Relaxed structures from a DFT study of interstitial H near the interface of orthorhombic Hf0.5Zr0.5O2(100) on amorphous SiO2

They can include metastable forms and reference structures, such as a clean host or a free molecule. Learned potentials proposed many of the starting structures, and made any amorphous part.

A periodic cell (HHf50O348Si74Zr50, charge -1), relaxed in HSE06:
523
Lattice="11.3553 11.343 0 -11.2586 11.343 0 0 0 25.8547" pbc="T T T"
O -1.617 7.986 0.032
O -1.559 19.321 0.026
O -0.101 10.254 0.056
O -0.045 21.587 0.061
O 2.886 5.998 0.177
O -6.344 7.647 0.245
O 4.96 7.64 0.247
O -4.512 12.406 0.191
O 6.802 12.399 0.157
O 2.944 17.343 0.16
O 0.346 6.783 0.333
O 7.273 8.842 0.258
O -4.033 8.851 0.269
O -1.943 13.227 0.282
O 9.369 13.213 0.263
O 0.411 18.125 0.322
O -8.844 10.923 0.393
O 2.454 10.924 0.378
O -6.355 15.476 0.413
O 4.97 15.487 0.399
Zr -2.192 4.12 0.951
Hf 1.095 4.972 0.963
Zr -8.845 13.177 0.967
Zr 2.462 13.173 0.968
Zr -2.137 15.466 0.962
Hf 1.156 16.319 0.971
Hf -7.741 9.296 1.081
Hf 3.563 9.301 1.078
Zr -0.012 8.596 1.217
Zr 0.04 19.93 1.219
Zr 4.653 5.835 1.315
Zr -4.47 10.69 1.304
Zr 6.839 10.69 1.283
Zr 4.701 17.181 1.313
Hf -3.078 7.399 1.417
Hf -0.797 11.947 1.448
Hf 10.51 11.941 1.442
Hf -5.345 14.125 1.376
Hf 5.968 14.123 1.354
Hf -3.027 18.736 1.409
O 8.793 10.743 1.749
O -0.399 3.706 1.841
O -2.513 10.751 1.761
O -7.017 12.96 1.796
O 4.295 12.964 1.786
O -0.342 15.05 1.848
O -4.716 6.212 1.88
O 1.86 8.461 1.894
O -4.661 17.542 1.875
O 1.913 19.8 1.895
O 2.013 3.408 2.439
O -5.989 10.089 2.422
O 5.323 10.09 2.408
O -3.568 14.668 2.437
O 2.065 14.746 2.448
O 7.733 14.671 2.421
O 0.93 1.091 2.466
O 0.98 12.433 2.463
O -2.421 5.611 2.589
O -1.401 7.931 2.575
O -2.366 16.952 2.591
O -1.353 19.272 2.571
O 3.204 5.586 2.665
O -7.152 7.916 2.673
O 4.152 7.921 2.669
O -0.279 10.233 2.699
O 6.526 12.368 2.736
O 3.239 16.928 2.654
O -0.232 21.574 2.698
O -4.787 12.367 2.759
O 0.705 6.148 2.937
O 0.752 17.497 2.936
O -3.82 8.701 2.965
O 7.488 8.69 2.96
O -8.293 10.745 3.04
O 3.018 10.749 3.025
O -5.964 15.395 3.002
O 5.337 15.399 2.99
O -1.519 1.631 3.097
O -1.466 12.976 3.108
Zr 0.253 2.85 3.622
Zr 2.42 7.326 3.627
Zr -6.668 11.853 3.632
Zr 4.647 11.856 3.621
Zr 0.304 14.192 3.627
Zr 2.471 18.673 3.631
Zr -4.25 5.121 3.658
Zr -2.039 9.697 3.741
Zr 9.266 9.694 3.735
Zr -4.196 16.46 3.661
Hf 3.429 4.081 4.025
Hf -1.003 6.3 4.025
Hf -5.655 8.595 3.98
Hf 5.653 8.592 3.97
Hf -10.053 10.885 3.995
Hf 1.261 10.881 3.991
Hf -3.308 13.156 4.034
Hf 7.997 13.157 4.021
Hf 3.477 15.424 4.022
Hf -0.952 17.645 4.029
O -0.966 4.246 4.517
O -5.472 6.54 4.476
O 5.839 6.537 4.472
O 1.264 8.8 4.509
O -3.196 11.108 4.541
O 8.101 11.107 4.523
O -7.745 13.339 4.472
O 3.562 13.338 4.463
O -0.908 15.59 4.526
O 1.305 20.143 4.507
O 0.51 1.289 5.034
O -6.24 10.35 5.041
O 5.068 10.345 5.026
O 0.564 12.626 5.029
O 2.76 5.818 5.118
O -1.734 8.096 5.063
O -3.955 14.904 5.061
O 7.345 14.905 5.05
O 2.806 17.163 5.12
O -1.684 19.44 5.06
O 1.679 3.555 5.215
O -2.832 5.827 5.222
O 1.734 14.895 5.234
O -2.778 17.168 5.223
O -7.354 8.086 5.272
O 3.957 8.078 5.27
O -0.581 10.376 5.281
O 6.24 12.639 5.329
O -0.538 21.723 5.274
O -5.056 12.637 5.351
O 0.196 6.541 5.707
O -4.333 8.83 5.67
O 6.973 8.827 5.663
O -8.831 11.099 5.72
O 2.486 11.096 5.71
O 9.222 13.372 5.743
O -6.567 15.609 5.71
O 4.739 15.615 5.706
O 0.243 17.883 5.715
O -2.075 13.375 5.754
Zr -2.204 4.084 6.304
Zr 4.576 6.344 6.29
Zr 0.08 8.629 6.283
Zr -4.455 10.891 6.309
Zr 6.85 10.892 6.288
Zr 2.354 13.144 6.289
Zr -8.954 13.155 6.293
Zr -2.15 15.427 6.308
Zr 4.617 17.695 6.291
Zr 0.127 19.983 6.282
Hf -3.181 7.431 6.602
Hf -7.661 9.692 6.629
Hf 3.646 9.677 6.62
Hf -0.894 11.976 6.622
Hf 10.411 11.981 6.621
Hf -3.138 18.774 6.596
Hf 1.367 5.138 6.654
Hf -5.405 14.222 6.675
Hf 5.898 14.226 6.661
Hf 1.411 16.484 6.665
O -4.888 6.256 7.11
O 1.921 8.572 7.141
O -4.831 17.588 7.108
O 1.972 19.912 7.13
O -0.367 4.001 7.157
O -2.629 10.849 7.188
O 8.675 10.838 7.166
O -7.13 13.097 7.196
O 4.177 13.1 7.186
O -0.313 15.338 7.174
O 0.824 1.151 7.605
O -1.409 7.96 7.645
O 5.402 10.239 7.647
O 0.875 12.482 7.594
O -1.364 19.309 7.639
O 3.143 5.672 7.679
O -5.906 10.248 7.663
O -3.632 14.784 7.715
O 7.661 14.791 7.709
O 3.19 17.017 7.693
O -2.543 5.703 7.84
O -0.274 10.223 7.835
O -2.484 17.041 7.843
O -0.217 21.576 7.831
O 1.994 3.402 7.895
O -7.041 7.995 7.871
O 4.267 7.984 7.872
O 2.032 14.749 7.941
O -4.749 12.515 7.992
O 6.559 12.508 7.963
O 0.758 6.273 8.332
O -3.788 8.585 8.318
O 7.519 8.577 8.316
O 0.805 17.631 8.337
O -1.552 1.763 8.392
O -8.245 10.834 8.384
O 3.065 10.836 8.364
O -1.483 13.118 8.414
O -6.015 15.314 8.415
O 5.281 15.32 8.41
Zr 0.178 2.893 8.937
Zr -4.382 5.241 8.909
Zr 2.506 7.413 8.897
Zr -2.081 9.733 8.894
Zr 9.228 9.744 8.877
Zr -4.318 16.568 8.916
Zr 2.545 18.797 8.888
Zr -6.538 12.012 8.994
Zr 4.787 11.991 8.959
Zr 0.228 14.23 8.953
Hf -1.085 6.405 9.196
Hf 1.225 10.814 9.159
Hf -10.084 10.862 9.192
Hf -1.047 17.774 9.185
Hf -5.611 8.726 9.294
Hf 5.704 8.704 9.288
Hf 7.973 13.284 9.336
Hf 3.416 4.027 9.355
Hf -3.326 13.273 9.354
Hf 3.469 15.403 9.357
O -5.618 6.63 9.685
O 5.712 6.618 9.68
O 1.225 8.762 9.662
O 1.261 20.132 9.654
O -1.053 4.35 9.795
O -0.925 15.714 9.829
O -2.986 11.288 9.97
O 8.289 11.286 9.952
O -7.758 13.328 10.013
O 3.587 13.329 9.99
O 0.595 1.248 10.126
O 0.685 12.558 10.103
O 2.753 5.811 10.248
O -1.698 8.145 10.231
O 5.157 10.47 10.233
O -1.657 19.511 10.227
O -6.144 10.489 10.253
O 2.771 17.195 10.258
O -2.919 5.995 10.393
O -0.581 10.36 10.372
O -3.936 15.059 10.399
O 7.316 15.068 10.398
O -2.836 17.324 10.397
O -0.558 21.727 10.352
O 1.531 3.566 10.512
O -7.417 8.238 10.549
O 3.892 8.196 10.551
O -5.057 12.807 10.625
O 6.228 12.806 10.61
O 1.657 14.895 10.631
O -4.276 8.979 10.926
O 7.014 8.965 10.935
O 0.025 6.506 11.024
O -6.586 15.648 11.046
O 4.694 15.681 11.049
O 0.066 17.92 11.01
O -2.179 2.223 11.086
O -9.106 10.875 11.148
O 2.3 10.868 11.11
O -2.084 13.563 11.136
Zr 0.128 8.624 11.447
Zr 0.185 20.035 11.449
Zr -2.302 4.306 11.466
Zr 4.45 6.394 11.45
Zr 2.228 12.901 11.51
Zr -2.209 15.63 11.492
Zr 4.488 17.797 11.457
Hf 9.994 11.758 11.637
Zr -9.17 13.021 11.605
Zr -4.567 10.978 11.685
Zr 6.721 10.978 11.663
Hf -1.265 11.753 11.66
Hf -3.08 7.582 11.836
Hf -3.022 18.916 11.826
Hf 1.226 5.152 11.941
Hf 1.272 16.621 11.854
O 6.389 6.384 12.148
Hf -5.331 14.403 12.126
Hf 5.932 14.416 12.095
O -4.936 6.426 12.153
O 1.81 8.291 12.31
Hf 3.361 9.504 12.311
Hf -7.993 9.599 12.331
O 1.871 19.626 12.301
O -0.516 3.995 12.532
O -0.394 15.343 12.523
O 0.194 1.487 12.606
O -2.844 11.127 12.585
O 8.428 11.098 12.571
O 0.326 12.838 12.6
O 2.979 5.899 12.818
O 3.037 17.187 12.83
O -1.417 8.2 12.889
O -0.336 10.346 12.943
O -7.779 12.299 12.936
O -1.364 19.534 12.879
O -0.319 21.685 12.928
O 2.127 3.34 12.982
O -2.546 5.837 12.98
O 3.509 12.371 12.976
O -2.465 17.171 12.979
O -6.126 10.397 13.092
O 5.162 10.423 13.075
O -5.155 12.607 13.12
O 6.122 12.64 13.121
O -6.704 7.767 13.198
O 4.634 7.762 13.174
O -3.756 15.166 13.221
O 7.453 15.21 13.214
O 1.933 14.638 13.288
Si 0.326 14.218 13.415
Si -0.49 2.672 13.473
O -4.022 8.329 13.52
O 7.298 8.297 13.519
Si 6.118 7.249 13.559
Si -5.209 7.286 13.57
O -6.604 14.78 13.611
O 4.572 14.795 13.572
H -1.896 2.25 13.663
O 0.787 5.855 13.805
Si -6.458 11.865 13.773
Si 4.835 11.877 13.774
O 0.837 17.217 13.772
Si -0.959 9.298 14.018
Si -0.943 20.641 14.01
Si -3.511 5.197 14.136
Si -3.423 16.519 14.136
Si 3.172 3.509 14.243
O -8.617 9.896 14.213
O 2.737 9.863 14.187
Si 2.27 6.123 14.331
Si 2.31 17.5 14.321
Si 3.209 14.885 14.387
O -4.818 6.076 14.62
O -4.749 17.381 14.606
O 0.319 8.747 14.822
O 0.333 20.111 14.831
O 0.17 2.779 14.914
O -0.234 14.01 14.867
O 2.922 4.867 15.103
O -2.084 9.608 15.139
O 9.18 9.612 15.12
O 2.53 7.439 15.212
Si 1.892 8.932 15.179
O 2.935 16.266 15.17
O 2.55 18.811 15.207
Si 1.901 20.301 15.204
O -6.472 12.038 15.398
O 4.813 12.029 15.402
O -8.366 13.706 15.374
O -2.617 5.003 15.471
O 2.935 13.738 15.5
O -2.544 16.356 15.48
O 0.402 11.641 16.002
O -10.828 11.679 16.028
Si -0.043 1.863 16.215
Si -0.214 13.111 16.206
Si -7.16 13.218 16.314
Si 4.177 13.19 16.368
O -1.643 1.77 16.512
O -1.768 7.352 16.453
O -6.199 14.524 16.523
O 5.168 14.476 16.549
O -1.739 18.721 16.465
Si -2.062 8.942 16.627
O -1.764 12.924 16.617
Si -2.062 20.308 16.618
Si -1.882 5.764 16.714
O 1.808 9.557 16.693
Si -1.851 17.135 16.73
O 1.8 20.891 16.735
O -0.49 5.001 17.039
O -0.46 16.377 17.078
Si 0.572 10.49 17.153
Si 0.579 21.861 17.172
O 0.572 13.986 17.314
O -3.773 14.433 17.335
O 0.677 2.675 17.41
O -3.485 9.148 17.427
O 7.769 9.154 17.417
O -0.826 9.673 17.4
O 7.601 14.372 17.357
O -0.841 21.07 17.382
Si -5.24 14.941 17.745
O -7.612 12.788 17.826
Si 8.873 13.526 17.822
Si 6.142 14.884 17.771
O 3.742 12.755 17.874
Si -2.577 13.524 17.871
Si -0.166 3.844 18.142
O -2.653 5.565 18.107
Si -0.187 15.163 18.128
O -2.648 16.933 18.104
O -5.181 16.515 18.153
O 6.181 16.46 18.167
O 0.905 11.31 18.513
O -10.53 11.351 18.544
O 8.368 12.212 18.599
O -1.503 3.11 18.727
O -3.198 12.304 18.712
O -1.538 14.452 18.709
Si -4.195 8.912 18.891
Si 7.063 8.928 18.887
Si -3.943 5.8 19.01
O -5.73 14.105 19.037
Si -3.94 17.169 19.002
O 5.653 14.047 19.064
O -5.807 9.065 19.182
O 5.451 9.057 19.193
O -3.978 7.374 19.284
O 7.306 7.398 19.299
Si -7.05 13.216 19.303
Si 4.321 13.18 19.344
O 0.682 4.406 19.36
O 0.704 15.656 19.353
O 1.313 6.946 19.73
O 1.362 18.209 19.693
O -3.473 9.95 19.901
O 7.759 9.992 19.884
Si 0.335 10.968 19.984
Si -2.794 11.409 19.988
Si 8.536 11.398 19.977
O 0.661 20.681 20.028
Si 0.361 22.248 20.023
O 0.549 9.394 20.127
O -1.215 11.287 20.061
O -6.62 11.891 20.102
O 4.736 11.851 20.134
O 10.068 11.123 20.287
O -3.815 5.076 20.442
Si 1.193 5.482 20.405
O -8.184 8.692 20.412
O -7.992 14.03 20.363
O 3.384 14.002 20.396
O -3.808 16.421 20.419
Si 1.218 16.754 20.386
O 3.091 8.775 20.461
Si 1.561 8.273 20.621
Si -6.583 8.803 20.604
Si 4.7 8.805 20.63
Si 1.636 19.547 20.563
O 2.659 5.125 20.943
O 2.679 16.408 20.941
O -10.235 11.727 21.165
O 1.045 11.802 21.153
O 7.995 12.31 21.175
O -6.172 15.66 21.247
O 5.143 15.726 21.223
O -3.24 12.193 21.302
Si 3.561 3.899 21.432
O 5.189 7.45 21.371
O -6.066 7.471 21.368
Si 3.641 15.239 21.444
O 0.209 5.557 21.69
O 5.101 9.944 21.714
O -6.227 9.97 21.671
Si -6.58 11.534 21.683
Si 4.742 11.505 21.719
Si -4.667 15.953 21.699
Si 6.647 15.981 21.711
O 0.242 16.865 21.677
O 1.083 7.971 22.142
O 1.131 19.28 22.084
O -3.987 14.603 22.245
O 7.274 14.622 22.288
O 3.318 11.749 22.383
O -7.98 11.774 22.395
Si -4.007 13.009 22.426
Si 7.291 13.024 22.407
O -5.513 12.441 22.485
O 5.8 12.417 22.526
Si -9.555 11.969 22.591
Si 1.749 11.996 22.579
O -4.784 5.79 22.847
O -4.752 17.108 22.834
Si 0.52 17.97 22.838
Si 0.468 6.647 22.864
Si -5.816 7.04 22.909
Si 5.473 7.013 22.908
O 3.331 3.648 23.021
O 3.443 14.992 23.039
O 1.374 2.098 23.176
O 1.458 13.473 23.17
O 4.106 6.665 23.675
O -0.895 6.784 23.709
O -10.05 10.891 23.702
O 1.231 10.923 23.687
O 4.162 18.035 23.659
O -0.833 18.115 23.7
O -5.121 8.237 23.769
O 6.18 8.207 23.766
O -3.198 12.739 23.803
O 8.137 12.732 23.762
O 1.629 6.226 23.884
O 1.691 17.571 23.858
Si 2.485 2.835 24.143
Si 2.57 14.188 24.151
Si 2.849 6.941 24.691
Si 2.901 18.292 24.677
O -7.961 13.078 24.982
O 3.362 13.074 24.987
O 2.691 8.47 25.18
O 2.74 19.816 25.179
Si -1.11 6.448 25.296
Si -5.415 8.682 25.277
Si 5.889 8.668 25.27
Si -10.151 11.082 25.287
Si 1.144 11.095 25.276
Si -3.33 13.246 25.305
Si 7.99 13.235 25.271
Si -1.048 17.784 25.29
O 1.857 3.574 25.498
O -0.621 4.804 25.54
O 1.931 14.92 25.506
O -0.56 16.143 25.548
O 5.22 10.093 25.649
O 7.507 14.736 25.636
O -6.086 10.104 25.664
O -3.811 14.747 25.663
O 0.598 1.204 25.798
O -2.658 5.899 25.838
O 0.641 12.559 25.796
O -2.599 17.236 25.833
